Crystal record: LiCaAlAs2 (Pmmm)

The formula and the starting structure were drawn at random, so another structure may well be more stable.

Method
Structure relaxed by PBE in the program VASP. Relaxed separately: the machine-learned potential PET-OMat-S.

Computing times, on virtual CPUs of a shared server
Method | k-points | One run
PBE (VASP) | 10×7×6 | not given
r2SCAN (GPAW) | 10×7×6 | 7.1 min on 2 CPUs
PET-OMat-S | n/a | under 1 s on 1 CPU
One run is the wall time to compute the 5-atom cell from scratch, at fixed geometry with those k-points, plus any analysis of its bands, orbitals and charges, which differs between methods.

A machine-learned potential finds that this structure, once disturbed, distorts and gains at least 377 meV per atom. The density of states is a broadened average over interpolated bands, and can be 20% or more from the value at the Fermi level itself.

Structure
Orthorhombic, Pmmm (No. 47), with a = 3.974 Å, b = 5.099 Å, c = 6.642 Å
Li 1h (1/2, 1/2, 1/2)
Al 1f (1/2, 1/2, 0)
Ca 1c (0, 0, 1/2)
As 2r (0, 1/2, 0.248)

Stability
At 0 K, PET-OMat-S finds a vibration that is very soft or unstable.

Properties
Formation energy (eV/atom): PBE gives −0.266, PET-OMat-S gives −0.285
Volume per atom (Å³): PBE gives 26.92, PET-OMat-S gives 26.94
Bulk modulus (GPa): PET-OMat-S gives 35
Density of states at E_F (states/eV per atom): PBE gives 0.46

It has no band gap in PBE.